Relaxed structures from a DFT study of C on Ga's site at the As core of the 90° Shockley partial in GaAs (F-43m)

They can include metastable forms and reference structures, such as a clean host or a free molecule. Learned potentials proposed many of the starting structures, and made any amorphous part.

The defect in the dipole's cell (As288CGa287, charge -1), relaxed in r2SCAN:
576
Lattice="19.6274 -19.6999 0.0151 21.968 19.6999 -0.0305 0 0 16.0337" pbc="T T T"
As 10.982 -10.256 0.018
Ga 8.594 -6.114 0.016
As 29.572 -3.812 0.019
As 36.223 -3.801 -0.008
As 8.502 -3.657 0.015
Ga 3.807 -2.862 0.014
As 18.534 -0.421 -0.001
Ga 1.104 0.419 0.02
As 35.444 2.82 -0.002
As 21.141 2.872 -0.004
As 14.358 3.007 -0.005
Ga 23.472 3.706 -0.011
Ga 37.755 3.71 -0.017
Ga 16.641 3.754 0.004
As 30.604 6.086 0.022
As 16.709 6.188 0.017
As 23.581 6.162 0
Ga 12.142 6.994 -0.01
Ga 19.001 6.993 0.006
Ga 25.912 6.972 0
Ga 32.938 6.951 -0.005
As 12.142 9.416 0.016
As 19.021 9.439 0.016
As 25.946 9.435 0.001
Ga 21.316 10.265 0.002
Ga 28.272 10.259 0.01
As 21.277 12.721 0
As 28.244 12.725 -0.005
Ga 16.689 13.457 0.014
Ga 23.579 13.544 -0.008
As 23.47 16.001 -0.021
Ga 18.841 16.796 -0.017
As 3.446 -0.41 0.074
Ga 7.908 0.406 0.055
Ga 30.586 3.591 0.066
Ga 14.436 10.195 0.065
As 14.423 12.626 0.122
Ga 31.863 -3.045 0.208
Ga 13.888 0.625 0.269
As 32.422 -0.652 0.714
Ga 11.643 0.615 1.301
As 34.716 -0.625 1.737
As 12.241 -3.564 1.849
Ga 12.18 -6.047 1.939
As 28.793 -0.492 1.926
Ga 24.33 0.422 1.918
As 10.97 2.936 1.896
Ga 8.71 7.02 1.946
As 16.981 -16.816 2.008
Ga 19.287 -15.983 2.013
As 19.174 -13.531 2.008
As 26.051 -13.501 1.986
Ga 14.475 -12.744 2.012
Ga 21.482 -12.711 2.005
As 14.473 -10.26 2.004
As 21.448 -10.257 2
As 28.315 -10.253 1.985
Ga 30.633 -9.515 2.035
Ga 9.819 -9.39 2.027
Ga 16.81 -9.43 2.006
Ga 23.753 -9.431 1.996
As 30.624 -7.097 2.04
As 16.856 -6.961 2.006
As 23.786 -6.98 1.982
As 9.829 -6.897 2.014
Ga 19.201 -6.153 1.988
Ga 26.097 -6.181 1.968
As 5.022 -3.668 2.026
As 19.31 -3.691 2.006
As 26.17 -3.722 1.985
Ga 28.478 -2.953 1.99
Ga 35.098 -3.046 2.012
Ga 21.649 -2.862 1.986
Ga 14.685 -2.801 1.976
As 21.975 -0.412 1.974
Ga 17.501 0.415 2.03
Ga 39.266 0.43 1.968
As 4.24 2.875 1.997
As 17.715 2.873 2.01
As 24.639 2.869 1.979
Ga 34.154 3.569 2.002
Ga 20.018 3.701 2.005
Ga 27.017 3.65 1.977
Ga 6.495 3.76 1.958
Ga 13.213 3.825 1.976
As 27.092 6.125 1.991
As 34.104 6.072 1.991
As 13.271 6.241 2.017
As 20.125 6.157 2.012
Ga 29.439 6.934 2.033
Ga 15.577 6.979 2.029
Ga 22.433 6.989 2.005
As 22.468 9.447 2.01
As 29.465 9.425 2.011
Ga 17.873 10.238 2.028
Ga 24.784 10.271 2.004
As 17.836 12.686 2.031
As 24.755 12.733 2.002
Ga 20.116 13.521 2.011
Ga 27.075 13.57 2.003
As 20.001 15.976 1.988
Ga 22.279 16.816 1.982
As 21.954 19.274 1.983
Ga 7.344 -2.788 2.063
As 15.209 -0.389 2.063
Ga 4.647 0.427 2.064
As 31.709 2.761 2.127
As 15.591 9.41 2.058
Ga 32.902 -6.323 2.157
As 32.851 -3.887 2.242
As 7.031 -0.334 2.201
Ga 31.034 0.382 2.439
As 11.756 -0.356 3.632
Ga 11.193 -2.745 3.911
As 38.071 -0.431 3.912
Ga 27.648 0.399 3.877
Ga 35.685 0.409 3.873
Ga 9.859 3.807 3.926
As 9.848 6.237 3.945
As 20.44 -16.823 4.016
Ga 22.733 -15.992 4.019
As 15.678 -13.543 4.012
As 22.622 -13.542 4.011
Ga 18.003 -12.717 4.01
Ga 24.914 -12.717 4.003
As 10.986 -10.261 4.024
As 17.976 -10.258 4.007
As 24.871 -10.272 4.002
Ga 27.169 -9.477 3.991
Ga 13.31 -9.386 4.001
Ga 20.297 -9.44 4.003
As 20.332 -6.983 3.995
As 27.159 -7.044 3.986
As 13.329 -6.896 3.977
Ga 29.469 -6.34 4.013
Ga 22.646 -6.154 3.981
Ga 15.689 -6.106 4.009
Ga 8.674 -5.999 4.026
As 29.456 -3.924 3.991
As 36.231 -3.773 4.039
As 22.761 -3.698 3.989
As 15.78 -3.639 4.025
As 8.699 -3.491 4.03
Ga 3.781 -2.877 4.019
Ga 25.077 -2.878 3.981
Ga 18.163 -2.848 4.008
As 3.441 -0.421 4.016
As 25.348 -0.423 3.959
Ga 1.122 0.421 3.994
Ga 20.875 0.42 4.014
As 28.151 2.824 4.012
As 14.28 2.884 3.972
As 21.157 2.872 4.001
As 35.415 2.854 3.992
As 7.575 3.001 3.988
Ga 16.579 3.686 4.012
Ga 23.489 3.703 3.989
Ga 37.753 3.698 3.975
As 16.678 6.14 4.034
As 23.597 6.165 4
Ga 32.943 6.944 4.005
Ga 12.141 7.016 4.024
Ga 18.977 6.963 4.019
Ga 25.93 6.982 3.995
As 12.133 9.436 4.049
As 19.007 9.415 4.031
As 25.971 9.454 4
Ga 21.304 10.25 4.018
Ga 28.303 10.297 4.008
As 21.261 12.706 4.022
As 28.306 12.784 4
Ga 16.688 13.475 4.045
Ga 23.564 13.531 4.007
As 23.451 15.986 3.99
Ga 18.843 16.815 3.984
As 18.525 -0.405 4.071
Ga 14.052 0.408 4.052
Ga 30.572 3.605 4.122
As 30.6 6.093 4.068
Ga 14.44 10.189 4.066
As 14.429 12.617 4.126
Ga 31.666 -3.058 4.24
Ga 8.07 0.613 4.289
As 31.151 -0.648 4.76
Ga 10.31 0.605 5.328
As 28.846 -0.622 5.741
As 34.773 -0.484 5.924
Ga 39.244 0.417 5.928
As 10.941 2.928 5.908
As 16.958 -16.826 6.014
Ga 19.272 -15.996 6.018
As 19.163 -13.54 6.019
As 26.046 -13.5 6.023
Ga 14.511 -12.702 6.016
Ga 21.472 -12.722 6.017
As 21.434 -10.266 6.012
As 28.309 -10.254 6.002
As 14.489 -10.234 6.003
Ga 9.821 -9.392 6.028
Ga 16.822 -9.423 6.011
Ga 23.736 -9.441 6.002
As 30.594 -7.05 6.04
As 16.855 -6.963 6.002
As 23.749 -6.992 5.991
As 9.831 -6.9 6.027
Ga 19.189 -6.152 5.999
Ga 26.054 -6.206 5.984
Ga 12.18 -6.049 6.004
As 26.121 -3.756 5.994
As 4.998 -3.699 6.015
As 19.316 -3.696 5.999
As 12.23 -3.562 6.003
Ga 28.421 -3.026 5.969
Ga 35.068 -2.95 6.023
Ga 21.651 -2.864 5.995
Ga 7.305 -2.808 6.014
As 21.99 -0.416 6.008
Ga 24.308 0.44 5.984
As 4.235 2.879 6.012
As 17.698 2.864 6.018
As 24.622 2.885 6.001
Ga 13.227 3.737 5.989
Ga 20.016 3.686 6.006
Ga 26.979 3.697 5.991
Ga 34.233 3.687 6.034
Ga 6.5 3.761 6.018
As 20.125 6.145 6.018
As 13.243 6.192 6.032
As 27.08 6.159 6.009
As 34.156 6.151 6.009
Ga 8.71 7.01 5.965
Ga 15.548 6.966 6.04
Ga 22.436 6.975 6.008
Ga 29.425 6.968 6.046
As 22.47 9.433 6.016
As 29.46 9.447 6.022
Ga 17.855 10.224 6.036
Ga 24.785 10.253 6.008
As 24.75 12.713 6.005
Ga 20.092 13.525 6.026
Ga 27.066 13.546 5.999
As 19.998 15.985 5.995
Ga 22.281 16.823 5.993
As 21.971 19.284 5.964
Ga 30.609 -9.473 6.06
Ga 32.886 -6.301 6.129
Ga 14.643 -2.777 6.054
As 6.749 -0.398 6.095
Ga 4.468 0.416 6.054
Ga 17.328 0.419 6.071
As 31.908 2.818 6.145
As 15.561 9.408 6.077
As 17.807 12.669 6.056
As 32.859 -3.865 6.177
As 14.932 -0.326 6.199
Ga 32.544 0.433 6.453
As 10.199 -0.383 7.638
Ga 10.815 -2.77 7.912
As 25.506 -0.416 7.923
Ga 27.902 0.417 7.879
Ga 35.923 0.387 7.88
Ga 9.877 3.782 7.927
As 20.432 -16.824 8.025
Ga 22.724 -15.992 8.025
As 15.683 -13.531 8.025
As 22.627 -13.535 8.022
Ga 18.007 -12.708 8.027
Ga 24.91 -12.67 8.013
As 10.984 -10.252 8.037
As 17.977 -10.248 8.022
As 24.88 -10.229 8.011
Ga 13.318 -9.414 8.012
Ga 20.3 -9.432 8.02
Ga 27.18 -9.414 7.996
As 20.321 -6.974 8.009
As 27.187 -6.973 7.986
As 13.359 -6.941 7.988
Ga 22.636 -6.15 7.998
Ga 29.491 -6.191 8.031
Ga 8.597 -6.114 8.033
Ga 15.709 -6.137 8.013
As 36.213 -3.797 8.014
As 8.503 -3.657 8.033
As 15.833 -3.681 8.009
As 22.758 -3.69 8.001
As 29.538 -3.737 8.012
Ga 3.807 -2.864 8.032
Ga 18.194 -2.869 8.012
Ga 25.077 -2.856 7.991
As 18.537 -0.424 8.015
As 38.22 -0.441 7.965
Ga 1.102 0.417 8.037
Ga 20.858 0.42 7.995
As 35.444 2.825 8.018
As 7.633 2.888 8
As 21.145 2.87 8.013
As 28.186 2.856 7.973
As 14.36 3.009 8.017
Ga 23.476 3.706 8.007
Ga 37.756 3.71 8.004
Ga 16.643 3.754 8.023
As 30.605 6.097 8.046
As 9.841 6.216 7.965
As 16.71 6.188 8.038
As 23.585 6.161 8.017
Ga 12.12 7.044 8.035
Ga 19.003 6.991 8.024
Ga 25.916 6.97 8.02
Ga 32.94 6.957 8.015
As 19.021 9.437 8.036
As 25.95 9.433 8.019
Ga 21.317 10.263 8.02
Ga 28.275 10.26 8.027
As 21.274 12.719 8.021
As 28.248 12.725 8.012
Ga 23.578 13.543 8.01
As 23.47 15.999 7.998
Ga 18.837 16.792 8.001
As 3.445 -0.412 8.094
Ga 7.909 0.406 8.074
Ga 30.589 3.607 8.101
As 12.088 9.494 8.09
Ga 14.403 10.222 8.079
Ga 16.618 13.458 8.055
Ga 31.847 -3.028 8.228
As 14.309 12.655 8.178
Ga 13.889 0.625 8.288
As 32.424 -0.64 8.731
Ga 11.644 0.617 9.32
As 34.715 -0.62 9.755
As 12.242 -3.565 9.867
As 28.789 -0.48 9.941
Ga 24.329 0.423 9.939
As 10.97 2.938 9.914
As 16.984 -16.816 10.027
Ga 19.29 -15.982 10.031
As 19.177 -13.53 10.028
As 26.05 -13.493 10.003
Ga 14.473 -12.745 10.031
Ga 21.485 -12.709 10.026
As 14.47 -10.262 10.024
As 21.453 -10.257 10.023
As 28.301 -10.256 9.994
Ga 9.819 -9.389 10.046
Ga 16.807 -9.432 10.028
Ga 23.756 -9.422 10.023
As 16.847 -6.963 10.033
As 23.756 -6.979 9.997
As 9.831 -6.896 10.033
Ga 19.189 -6.153 10.024
Ga 26.063 -6.164 9.987
Ga 12.181 -6.048 9.958
As 5.023 -3.668 10.044
As 19.308 -3.692 10.028
As 26.155 -3.713 9.982
Ga 28.464 -2.951 10.03
Ga 35.097 -3.038 10.036
Ga 21.647 -2.861 10.009
Ga 14.687 -2.805 9.994
As 21.974 -0.412 9.994
Ga 17.503 0.412 10.047
Ga 39.267 0.429 9.988
As 4.241 2.879 10.014
As 17.718 2.869 10.025
As 24.639 2.87 10.001
Ga 34.15 3.565 10.025
Ga 20.021 3.698 10.021
Ga 27.015 3.655 10.013
Ga 6.494 3.765 9.977
Ga 13.209 3.838 9.991
As 27.092 6.129 10.018
As 34.102 6.069 10.01
As 20.129 6.154 10.027
As 13.264 6.258 10.037
Ga 8.708 7.018 9.965
Ga 15.571 6.993 10.041
Ga 22.436 6.986 10.023
As 22.472 9.445 10.026
As 29.465 9.428 10.031
Ga 17.86 10.24 10.04
Ga 24.787 10.269 10.021
As 17.812 12.687 10.045
As 24.76 12.731 10.017
Ga 20.098 13.522 10.023
Ga 27.078 13.57 10.019
As 19.999 15.977 10.005
Ga 22.279 16.818 10
As 21.955 19.277 10.004
Ga 30.558 -9.396 10.135
Ga 7.344 -2.787 10.08
As 15.211 -0.394 10.077
Ga 4.647 0.429 10.081
Ga 29.438 6.938 10.056
As 15.572 9.426 10.066
As 30.357 -6.908 10.18
As 7.031 -0.333 10.219
As 31.707 2.745 10.154
Ga 32.76 -6.297 10.26
As 32.847 -3.874 10.252
Ga 31.03 0.358 10.471
C 28.959 -5.926 11.137
As 11.755 -0.356 11.649
As 27.411 -6.878 11.872
As 29.394 -4.195 11.9
Ga 11.193 -2.745 11.928
As 38.07 -0.431 11.931
Ga 27.651 0.373 11.904
Ga 35.683 0.405 11.893
Ga 9.861 3.814 11.943
As 20.455 -16.807 12.033
Ga 22.75 -15.967 12.036
As 15.679 -13.544 12.03
As 22.654 -13.509 12.028
Ga 18.004 -12.716 12.029
Ga 24.951 -12.656 12.021
As 10.983 -10.265 12.042
As 17.979 -10.257 12.027
As 24.952 -10.19 12.017
Ga 13.307 -9.388 12.02
Ga 20.302 -9.438 12.024
Ga 27.283 -9.37 12.016
As 20.342 -6.982 12.024
As 13.327 -6.898 11.998
Ga 22.662 -6.159 12.012
Ga 15.686 -6.108 12.034
Ga 8.674 -5.999 12.043
As 22.763 -3.701 12.009
As 15.78 -3.641 12.044
As 8.699 -3.491 12.047
Ga 3.781 -2.874 12.036
Ga 25.08 -2.885 11.987
Ga 18.164 -2.849 12.03
As 3.443 -0.418 12.034
As 25.345 -0.429 11.978
Ga 1.129 0.433 12.011
Ga 20.875 0.42 12.033
As 28.152 2.803 12.042
As 35.416 2.85 12.01
As 14.283 2.879 11.977
As 21.156 2.871 12.02
As 7.577 3.006 12.005
Ga 16.58 3.688 12.022
Ga 23.488 3.701 12.01
Ga 37.754 3.698 11.993
As 16.679 6.142 12.04
As 9.849 6.244 11.962
As 23.597 6.163 12.02
Ga 32.94 6.938 12.023
Ga 18.978 6.963 12.03
Ga 25.929 6.982 12.019
Ga 12.131 7.053 12.036
As 19.007 9.414 12.037
As 25.971 9.454 12.02
Ga 21.303 10.25 12.029
Ga 28.302 10.299 12.027
As 21.264 12.707 12.024
As 28.306 12.785 12.017
Ga 23.566 13.532 12.016
As 23.453 15.987 12.005
Ga 18.842 16.815 12.002
As 36.231 -3.776 12.054
As 18.525 -0.405 12.09
Ga 14.054 0.405 12.063
Ga 30.567 3.595 12.142
As 30.597 6.086 12.086
As 12.109 9.477 12.09
Ga 14.42 10.209 12.074
Ga 16.655 13.472 12.055
As 14.39 12.632 12.169
Ga 31.62 -3.231 12.274
Ga 8.071 0.617 12.305
As 31.133 -0.779 12.754
Ga 10.31 0.607 13.343
As 28.831 -0.763 13.723
As 30.514 -6.95 13.894
As 34.77 -0.5 13.938
Ga 39.246 0.42 13.944
As 10.941 2.929 13.923
As 16.964 -16.822 14.03
Ga 19.278 -15.99 14.034
As 19.173 -13.533 14.034
As 26.06 -13.481 14.039
Ga 14.505 -12.71 14.033
Ga 21.485 -12.711 14.031
As 21.459 -10.255 14.024
As 14.486 -10.239 14.02
As 28.364 -10.226 14.027
Ga 9.818 -9.394 14.045
Ga 16.82 -9.424 14.028
Ga 23.767 -9.427 14.011
As 16.86 -6.963 14.023
As 23.865 -6.984 13.977
As 9.828 -6.902 14.044
Ga 19.198 -6.154 14.023
Ga 26.217 -6.201 13.968
Ga 12.176 -6.05 14.022
As 26.121 -3.765 14.011
As 4.998 -3.698 14.031
As 19.32 -3.697 14.02
As 12.229 -3.562 14.02
Ga 28.456 -3.203 13.964
Ga 35.06 -2.965 14.035
Ga 21.658 -2.866 14.014
Ga 7.304 -2.807 14.03
As 21.988 -0.418 14.028
Ga 24.308 0.432 14.004
As 4.242 2.889 14.028
As 17.695 2.867 14.031
As 24.621 2.878 14.022
Ga 13.231 3.726 13.991
Ga 20.013 3.688 14.022
Ga 26.981 3.685 14.014
Ga 34.221 3.665 14.048
Ga 6.505 3.776 14.032
As 20.122 6.148 14.032
As 27.08 6.15 14.03
As 34.15 6.135 14.025
As 13.254 6.174 14.018
Ga 8.723 7.039 13.98
Ga 15.552 6.967 14.046
Ga 22.433 6.976 14.024
As 22.467 9.435 14.03
As 29.458 9.445 14.039
Ga 17.859 10.22 14.043
Ga 24.782 10.256 14.024
As 17.831 12.666 14.041
As 24.748 12.716 14.019
Ga 20.107 13.527 14.028
Ga 27.064 13.547 14.014
As 20.002 15.987 14.01
Ga 22.283 16.828 14.007
As 21.974 19.29 13.978
Ga 30.643 -9.338 14.117
Ga 14.641 -2.776 14.07
As 6.75 -0.397 14.11
Ga 4.471 0.423 14.069
Ga 17.326 0.422 14.086
As 31.898 2.771 14.147
Ga 29.423 6.965 14.063
As 15.567 9.405 14.073
Ga 32.807 -6.379 14.21
As 32.875 -3.925 14.214
As 14.931 -0.326 14.213
Ga 32.519 0.366 14.438
As 10.198 -0.383 15.653
Ga 10.813 -2.77 15.928
As 25.507 -0.432 15.942
Ga 27.912 0.355 15.864
Ga 35.917 0.381 15.894
Ga 9.876 3.783 15.943
As 20.434 -16.821 16.041
Ga 22.727 -15.989 16.042
As 15.684 -13.531 16.04
As 22.632 -13.533 16.037
Ga 18.009 -12.706 16.039
Ga 24.916 -12.668 16.03
As 17.983 -10.245 16.034
As 24.894 -10.228 16.026
Ga 13.316 -9.416 16.028
Ga 20.308 -9.429 16.027
Ga 27.2 -9.422 16.01
As 20.367 -6.971 16.015
As 27.266 -6.982 16.027
As 13.357 -6.942 16.004
Ga 29.622 -6.291 16.013
Ga 22.705 -6.156 15.986
Ga 15.707 -6.136 16.029
As 15.832 -3.679 16.026
As 22.773 -3.695 16.019
Ga 18.193 -2.866 16.027
Ga 25.092 -2.871 16.014
As 38.218 -0.438 15.979
Ga 20.855 0.422 16.011
As 28.192 2.812 15.978
As 7.632 2.888 16.013
As 9.845 6.215 15.979
